Relaxed structures from a DFT study of an ordered monolayer of the silanetriol C11H24O3Si (O-H* + R-Si(OH)3 → O-Si(OH)2R* + H2O, R = undec-10-enyl) on α-quartz SiO2(0001) with 9.7 geminal silanols per nm²

They can include metastable forms, forms that only their symmetry keeps from distorting, and reference structures, such as a clean host or a free molecule. Many lattices were held, and may come from another functional. Learned potentials proposed many of the starting structures, and made any amorphous part.

A slab (11 C, 26 H, 14 O and 6 Si atoms), relaxed in rev-vdW-DF2 with the first 8 atoms held:
57
Lattice="-0.9199 4.7798 0 -4.5994 1.5933 0 0 0 48" pbc="T T F"
H -4.596 2.296 1.009
O -4.301 3.221 1
H -2.565 3.192 1.192
O -1.658 3.46 1.441
Si -0.493 2.562 2.098
O -4.122 5.293 2.697
O -0.869 1.538 3.291
Si -2.135 0.739 3.89
O -2.539 4.1 4.495
O -2.847 1.564 5.105
Si -2.886 3.071 5.712
O -4.355 3.375 6.328
O -1.816 3.251 6.922
Si -0.503 2.548 7.558
O -4.19 5.309 8.239
O -0.836 1.442 8.715
Si -2.983 5.368 9.339
O -2.474 3.842 9.699
H -3.186 3.374 10.217
O -2.534 1.247 10.746
H -1.589 3.59 11.154
O -4.048 2.97 11.75
Si -3.521 1.443 12.046
H -4.848 3.495 11.996
O -1.067 3.524 12.004
H -2.894 4.998 13.382
C -2.574 1.122 13.612
H -1.857 1.948 13.757
H -5.113 4.953 14.723
H -4.688 2.62 14.843
C -4.294 5.672 14.904
C -3.95 2.161 15.526
H -3.141 2.908 15.643
H -3.635 5.19 15.649
H -1.717 4.321 16.765
C -4.595 1.888 16.886
H -1.335 1.994 16.936
H -3.844 1.417 17.55
C -0.568 1.526 17.581
H -4.369 3.877 17.699
H -2.901 5.247 18.835
C -1.168 1.211 18.952
H -2.466 2.942 19.066
H -0.401 0.719 19.58
C -1.704 2.435 19.689
H -0.882 3.167 19.815
H -3.17 1.438 20.935
C -2.292 2.101 21.06
H -3.446 3.934 21.31
H -1.555 1.522 21.645
C -2.701 3.338 21.866
H -1.809 3.99 21.976
C -3.231 3.001 23.23
H -4.819 4.405 23.326
H -2.699 2.204 23.766
C -4.271 3.597 23.819
H -4.605 3.314 24.82

A slab (11 C, 26 H, 14 O and 6 Si atoms), relaxed in rev-vdW-DF2 with the first 8 atoms held:
57
Lattice="-0.9199 4.7798 0 -4.5994 1.5933 0 0 0 48" pbc="T T F"
H -4.596 2.296 1.009
O -4.301 3.221 1
H -2.565 3.192 1.192
O -1.658 3.46 1.441
Si -0.493 2.562 2.098
O -4.122 5.293 2.697
O -0.869 1.538 3.291
Si -2.135 0.739 3.89
O -2.538 4.104 4.5
O -2.849 1.566 5.101
Si -2.885 3.071 5.714
O -4.35 3.372 6.337
O -1.811 3.246 6.921
Si -0.507 2.535 7.566
O -4.209 5.295 8.268
O -0.846 1.416 8.706
Si -2.982 5.343 9.347
O -2.487 3.808 9.687
H -3.204 3.357 10.22
O -2.499 1.207 10.776
H -1.59 3.561 11.116
O -4.084 2.935 11.668
H -4.869 3.482 11.923
Si -3.539 1.428 12.026
O -1.066 3.49 11.966
C -2.713 1.227 13.676
H -1.851 1.914 13.723
H -3.223 4.978 13.714
H -0.842 3.998 14.827
C -3.635 1.473 14.882
H -4.028 2.509 14.851
C -2.922 1.248 16.216
H -2.024 1.898 16.262
H -3.461 4.987 16.253
C -3.803 1.513 17.436
H -4.192 2.55 17.39
H -1.014 4.041 17.399
C -3.071 1.306 18.762
H -2.181 1.966 18.795
H -3.6 5.05 18.809
H -4.357 2.601 19.928
C -3.945 1.574 19.987
H -1.143 4.083 19.966
C -3.204 1.402 21.312
H -2.34 2.097 21.341
H -3.693 5.162 21.366
C -4.091 1.644 22.532
H -4.564 2.642 22.461
H -1.244 4.099 22.532
C -3.328 1.549 23.863
H -2.551 2.335 23.901
H -3.715 5.358 23.897
C -4.237 1.667 25.049
H -1.246 4.012 25.205
H -3.618 3.567 25.769
C -4.287 2.708 25.884
H -0.395 1.151 26.715

A slab (11 C, 26 H, 14 O and 6 Si atoms), relaxed in rev-vdW-DF2 with the first 8 atoms held:
57
Lattice="-0.9199 4.7798 0 -4.5994 1.5933 0 0 0 48" pbc="T T F"
H -4.596 2.296 1.009
O -4.301 3.221 1
H -2.565 3.192 1.192
O -1.658 3.46 1.441
Si -0.493 2.562 2.098
O -4.122 5.293 2.697
O -0.869 1.538 3.291
Si -2.135 0.739 3.89
O -2.545 4.098 4.495
O -2.841 1.563 5.108
Si -2.882 3.07 5.714
O -4.35 3.353 6.342
O -1.798 3.266 6.911
Si -5.085 4.16 7.554
O -4.13 5.314 8.194
O -0.829 1.51 8.75
Si -2.972 5.404 9.339
O -2.342 3.929 9.71
H -2.947 3.261 10.111
O -2.615 1.331 10.712
H -1.702 4.155 11.308
O -4.099 3.877 11.892
H -4.727 3.148 12.086
O -1.211 4.417 12.133
Si -4.244 5.5 12.102
H -1.427 1.37 13.487
C -2.516 1.377 13.643
H -2.811 2.438 13.74
H -1.289 3.589 14.827
H -3.535 4.31 14.791
C -3.726 5.389 14.944
C -5.126 5.571 15.525
H -4.418 1.874 15.634
H -2.075 0.932 15.707
H -5.009 3.807 16.769
H -2.796 3.003 16.907
C -0.649 3.289 16.885
C -2.009 3.424 17.561
H -4.471 5.285 17.563
H -2.256 4.497 17.676
H -1.835 1.667 18.813
C -2.06 2.746 18.929
H -4.212 2.51 19.025
H -1.252 3.153 19.567
C -3.393 2.909 19.654
H -3.607 3.989 19.777
H -3.284 1.14 20.9
C -3.413 2.233 21.024
H -0.978 0.569 21.257
H -2.544 2.577 21.615
C -4.692 2.506 21.82
H -4.805 3.606 21.926
C -0.082 0.29 23.185
H -3.019 4.414 23.267
H -3.729 1.94 23.731
C -2.049 4.48 23.768
H -1.983 4.055 24.773

A slab (22 C, 56 H, 40 O and 17 Si atoms), relaxed in rev-vdW-DF2 with the first 24 atoms held:
135
Lattice="-12.8783 0 0 0.9199 -4.7798 0 0 0 48" pbc="T T F"
O -7.061 -4.745 1
H -11.955 -4.077 1.009
O -11.66 -3.152 1
H -3.676 -2.483 1.009
O -3.381 -1.558 1
H -8.275 -0.89 1.009
H -5.324 -4.774 1.192
H -9.924 -3.181 1.192
H -1.645 -1.588 1.192
O -4.417 -4.506 1.441
O -9.017 -2.913 1.441
O -0.738 -1.32 1.441
Si -7.852 -3.812 2.098
Si 0.427 -2.218 2.098
Si -4.173 -0.625 2.098
O -2.282 -4.266 2.697
O -6.881 -2.673 2.697
O -11.481 -1.08 2.697
O 0.051 -3.242 3.291
O -4.549 -1.649 3.291
O -9.148 -0.056 3.291
Si -1.215 -4.04 3.89
Si -5.814 -2.447 3.89
Si -10.414 -0.854 3.89
O -5.309 -3.871 4.488
O -9.905 -2.281 4.48
O -1.658 -0.684 4.512
O -1.918 -3.216 5.111
O -6.514 -1.624 5.11
O -11.104 -0.034 5.118
Si -10.217 -3.3 5.71
Si -1.987 -1.716 5.731
Si -6.548 -0.116 5.715
O -7.102 -4.634 6.347
O -11.701 -3.047 6.329
O -3.449 -1.496 6.402
O -4.52 -4.676 6.886
O -9.136 -3.077 6.903
O -0.878 -1.505 6.912
Si -7.804 -3.771 7.537
Si -12.416 -2.188 7.506
Si -4.176 -0.622 7.584
O -6.813 -2.63 8.124
O -11.421 -1.074 8.117
O -2.174 -4.355 8.181
O -8.226 -4.737 8.779
O 0.069 -3.185 8.752
O -4.564 -1.591 8.842
Si -1.383 -3.635 9.397
Si -5.775 -2.585 9.393
Si -10.573 -0.46 9.373
H -3.13 -2.126 9.483
O -5.035 -4.004 9.642
H -11.424 -3.831 9.569
O -10.513 -3.961 9.945
O -2.242 -2.339 9.884
H -10.251 -2.453 10.448
H -4.877 -4.263 10.603
O -10.313 -1.466 10.623
O -0.978 -4.467 10.709
O -6.505 -2.07 10.732
H -2.081 -1.995 11.458
H -8.932 -0.996 11.662
O -4.743 -4.775 12.115
Si -6.702 -1.299 12.186
O -8.204 -0.657 12.234
H -11.362 -4.507 12.286
Si -1.789 -0.021 12.332
O -1.897 -1.667 12.391
H -3.856 -4.726 12.559
C 0.741 -4.176 13.003
H -12.126 -3.069 12.968
O -2.212 -4.223 13.112
H -2.212 -3.229 13.155
H -4.191 -2.291 13.336
H -6.545 -3.402 13.438
C -6.334 -2.347 13.68
H -10.587 -0.062 13.934
C -4.895 -2.154 14.176
C -11.766 -4.679 14.411
H -7.053 -2.057 14.47
H -4.76 -1.105 14.494
H 0.005 -0.99 14.482
C -10.293 -4.418 14.744
H -10.099 -3.326 14.738
H -4.328 -4.086 14.984
H -2.462 -2.202 15.126
H 0.458 -4.209 15.171
C -4.449 -3.046 15.333
H -8.737 -0.569 15.419
C -3.141 -2.526 15.94
H -5.237 -3.077 16.11
H -11.066 -1.311 16.102
C -10.767 -0.243 16.077
H -2.016 -4.344 16.219
C -9.256 -0.149 16.303
H -8.032 -3.864 16.352
H -3.364 -1.607 16.512
C -2.392 -3.507 16.837
H -0.574 -2.333 16.844
H -6.791 -1.286 16.833
H -10.385 -4.536 16.915
H -9.132 -1.931 17.524
H -3.088 -3.952 17.575
C -1.231 -2.844 17.577
C -8.785 -0.879 17.562
C -7.266 -0.862 17.74
H -5.991 -4.595 17.801
H 0.065 -4.571 17.771
H -4.888 -2.168 18.102
H -1.635 -2.047 18.23
C -0.395 -3.803 18.422
H -11.496 -2.563 18.539
H -9.269 -0.434 18.452
H -7.204 -2.662 18.941
C -5.252 -1.721 19.048
C -6.783 -1.638 18.967
H -1.061 -4.351 19.118
H -4.816 -0.707 19.1
C -12.187 -3.089 19.226
H -11.787 -0.017 19.535
H 0.22 -2.304 19.847
H -7.182 -1.174 19.889
C -11.383 -4.027 20.137
C -4.75 -2.545 20.194
H -5.18 -3.552 20.288
H -8.666 -4.462 20.572
H 0.777 -4.568 20.787
C -10.392 -3.303 20.998
H -3.387 -1.15 21.026
C -9.099 -3.616 21.116
C -3.834 -2.147 21.082
H -10.786 -2.449 21.566
H -8.426 -3.049 21.763
H -3.501 -2.796 21.895

A slab (22 C, 56 H, 40 O and 17 Si atoms), relaxed in rev-vdW-DF2 with the first 24 atoms held:
135
Lattice="-8.2789 -1.5933 0 5.5193 -6.3731 0 0 0 48" pbc="T T F"
H -2.756 -7.263 1.009
O -2.461 -6.338 1
H 0.924 -4.077 1.009
O 1.218 -3.152 1
H -3.676 -2.483 1.009
O -3.381 -1.558 1
H -0.725 -6.367 1.192
H -5.324 -4.774 1.192
H -1.645 -1.588 1.192
O 0.182 -6.099 1.441
O -4.417 -4.506 1.441
O -0.738 -1.32 1.441
Si 1.347 -6.998 2.098
Si -3.253 -5.405 2.098
Si 0.427 -2.218 2.098
O 2.318 -5.86 2.697
O -2.282 -4.266 2.697
O -6.881 -2.673 2.697
O -3.629 -6.429 3.291
O 0.051 -3.242 3.291
O -4.549 -1.649 3.291
Si 3.385 -5.634 3.89
Si -1.215 -4.04 3.89
Si -5.814 -2.447 3.89
O -0.724 -5.472 4.484
O -5.329 -3.877 4.489
O -1.626 -0.674 4.51
O 2.668 -4.798 5.105
O -1.887 -3.207 5.121
O -6.509 -1.647 5.116
Si -1.063 -6.51 5.692
Si 2.647 -3.294 5.731
Si -1.926 -1.702 5.739
O -2.565 -6.322 6.275
O -3.408 -1.454 6.369
O 1.223 -2.999 6.459
O 0.011 -6.298 6.895
O -4.493 -4.663 6.873
O -0.825 -1.475 6.923
Si 1.357 -6.947 7.515
Si -3.205 -5.433 7.479
Si 0.471 -2.155 7.639
O 2.322 -5.747 8.044
O -2.087 -4.382 7.992
O -6.842 -2.629 8.338
O -3.614 -6.365 8.749
O -4.505 -1.508 8.806
O 0.033 -3.135 8.868
Si 3.403 -5.654 9.262
Si -1.258 -3.997 9.342
Si -5.669 -2.435 9.464
O -1.529 -0.726 9.71
O -4.874 -3.829 9.842
H -2.08 -1.559 9.842
O -0.679 -5.219 10.243
H -5.313 -4.65 10.172
H -3.243 -3.396 10.214
O -2.294 -3.089 10.267
O 2.698 -4.885 10.526
H -1.373 -5.695 10.796
O -6.149 -1.744 10.851
H -0.578 -1.149 11.071
O -2.359 -6.487 11.806
H 0.232 -4.512 11.776
O -0.071 -1.227 11.921
H -2.482 -1.127 11.924
Si 2.329 -5.163 12.131
Si -7.248 -1.627 12.077
H -3.172 -6.188 12.298
H -4.15 -1.011 12.445
O 0.928 -4.389 12.466
C 2.376 -6.961 12.614
O 3.538 -4.37 12.969
H -4.961 -5.081 13.325
H -5.079 -3.268 13.548
H -1.398 -2.512 13.462
C -6.559 -1.736 13.803
H 1.565 -2.301 13.905
H -0.303 -7.304 13.98
H -2.996 -3.02 14.026
C -2.653 -0.871 14.051
C -5.983 -3.109 14.176
C -2.168 -2.313 14.228
H 3.706 -6.569 14.298
H -7.419 -1.505 14.466
H 2.068 -7.011 14.783
H -0.088 -4.015 14.971
H -4.074 -4.758 15.283
H -1.631 -4.747 15.411
H 2.597 -3.834 15.594
C -5.589 -3.268 15.649
C -1.583 -2.592 15.612
C -0.909 -3.961 15.711
C -4.972 -4.641 15.921
H -4.874 -2.471 15.928
H -0.84 -1.804 15.857
H -6.487 -3.121 16.282
H -2.375 -2.512 16.383
H 1.181 -5.644 16.482
H -0.373 -6.418 16.81
H -2.978 -6.286 16.792
H 3.748 -5.484 17.084
C -0.375 -4.279 17.108
C 0.321 -5.637 17.18
C -4.556 -4.93 17.363
H 0.327 -3.484 17.43
C -3.856 -6.287 17.47
H -3.878 -4.135 17.729
H -1.209 -4.257 17.838
H 2.834 -3.318 18.023
H -3.24 -1.117 17.957
H -4.87 -1.755 18.212
H -7.249 -1.516 18.239
H -0.478 -0.817 18.464
C 0.801 -6.018 18.581
C -4.117 -1.054 18.627
C -3.394 -6.663 18.877
H 1.542 -5.279 18.937
C -8.134 -1.606 18.898
H -0.05 -5.962 19.287
H -2.762 -5.852 19.289
H 4.01 -5.151 19.55
H -1.86 -2.413 19.559
H -5.966 -3.277 19.687
C -3.738 -1.519 20.002
C -2.619 -2.178 20.312
C -7.68 -2.024 20.305
C 1.405 -1.695 20.303
H -1.551 -7.575 20.731
H -4.47 -1.314 20.795
H 1.743 -3.694 20.932
C 1.106 -2.808 20.979
H -0.281 -0.545 20.961
H -2.422 -2.518 21.331
H 0.218 -2.872 21.614

A slab (22 C, 56 H, 40 O and 17 Si atoms), relaxed in rev-vdW-DF2 with the first 24 atoms held:
135
Lattice="-12.8783 0 0 0.9199 -4.7798 0 0 0 48" pbc="T T F"
O -7.061 -4.745 1
H -11.955 -4.077 1.009
O -11.66 -3.152 1
H -3.676 -2.483 1.009
O -3.381 -1.558 1
H -8.275 -0.89 1.009
H -5.324 -4.774 1.192
H -9.924 -3.181 1.192
H -1.645 -1.588 1.192
O -4.417 -4.506 1.441
O -9.017 -2.913 1.441
O -0.738 -1.32 1.441
Si -7.852 -3.812 2.098
Si 0.427 -2.218 2.098
Si -4.173 -0.625 2.098
O -2.282 -4.266 2.697
O -6.881 -2.673 2.697
O -11.481 -1.08 2.697
O 0.051 -3.242 3.291
O -4.549 -1.649 3.291
O -9.148 -0.056 3.291
Si -1.215 -4.04 3.89
Si -5.814 -2.447 3.89
Si -10.414 -0.854 3.89
O -1.689 -0.726 4.428
O -5.297 -3.859 4.508
O -9.959 -2.279 4.52
O -1.878 -3.251 5.141
O -6.475 -1.603 5.13
O -11.105 -0.025 5.11
Si -10.235 -3.316 5.749
Si -1.938 -1.722 5.685
Si -6.457 -0.098 5.758
O -3.388 -1.571 6.398
O -6.977 -4.605 6.465
O -11.693 -3.151 6.464
O -0.771 -1.406 6.763
O -4.371 -4.657 6.884
O -9.083 -3.068 6.875
Si -12.413 -2.126 7.511
Si -7.773 -3.721 7.572
Si -4.041 -0.661 7.58
O -11.308 -1.039 7.975
O -1.939 -4.495 8.175
O -6.84 -2.552 8.211
O -8.221 -4.64 8.843
O -0.113 -2.799 8.874
O -4.544 -1.532 8.85
Si -10.559 -0.499 9.313
Si -5.771 -2.416 9.439
Si -1.247 -3.798 9.479
O -5.019 -3.811 9.865
O -10.556 -4.078 9.962
H -3.382 -3.398 10.13
H -5.446 -4.617 10.241
H -11.501 -4.303 10.174
O -2.458 -3.058 10.299
H -10.31 -2.595 10.292
O -0.377 -4.695 10.544
O -10.283 -1.6 10.467
O -6.413 -1.664 10.72
H -2.536 -1.966 11.536
H -9.163 -0.89 11.513
O -8.37 -0.443 11.922
Si -7.161 -1.53 12.229
H -12.14 -1.42 12.168
Si -1.362 -0.187 12.233
H -7.689 -3.818 12.434
O -2.421 -1.452 12.383
H -10.959 -4.491 12.519
O -7.904 -2.875 12.709
C -12.516 -0.579 12.78
H -1.605 -2.989 12.897
H -5.3 -0.084 12.962
O -0.923 -3.675 13.085
H -4.505 -2.445 13.395
C -5.961 -0.826 13.45
H -10.451 -1.914 13.767
C -5.111 -1.904 14.146
H -6.547 -0.268 14.205
C -12.299 -0.916 14.268
H -10.236 -0.263 14.359
H -0.016 -1.804 14.545
C -10.814 -1.194 14.527
H -5.778 -2.651 14.612
H -3.579 -0.506 14.761
H -12.648 -0.081 14.905
H -2.61 -2.798 15.035
H -8.62 -2.581 15.202
C -4.178 -1.321 15.206
C -3.248 -2.361 15.827
C -10.486 -1.76 15.909
H -11.032 -2.714 16.048
H -8.45 -1.035 16.045
H -4.793 -0.854 16.001
C -8.984 -2.007 16.076
H -3.846 -3.198 16.23
H -6.772 -3.565 16.548
H -1.786 -0.932 16.53
H -0.758 -3.227 16.674
H -10.851 -1.077 16.702
C -2.354 -1.795 16.929
H -9.144 -3.721 17.38
C -8.602 -2.754 17.353
H -6.556 -2.052 17.433
C -7.1 -3.017 17.454
C -1.375 -2.82 17.501
H -2.985 -1.389 17.746
H -4.887 -4.57 17.762
H -1.934 -3.681 17.914
H -8.942 -2.188 18.242
H 0.075 -1.363 18.168
H -11.732 -3.657 18.254
C -0.457 -2.243 18.577
C -5.154 -4.055 18.708
C -6.669 -3.809 18.689
H -4.617 -3.088 18.696
H -8.12 -0.002 18.71
C 0.569 -3.246 19.105
H -1.069 -1.861 19.417
H 0.051 -4.107 19.567
H -6.973 -3.276 19.609
H -10.859 -1.749 19.648
H -9.674 -4.037 19.761
C -5.591 -0.103 19.859
H -6.123 -1.05 20.03
C -11.336 -2.631 20.121
H -3.103 -3.62 20.526
C -10.275 -3.591 20.565
C -3.653 -4.557 20.66
H -11.888 -2.247 20.996
H -4.256 -0.427 21.479
C -10.019 -3.946 21.827
H -9.232 -4.663 22.071
H -10.593 -3.533 22.662
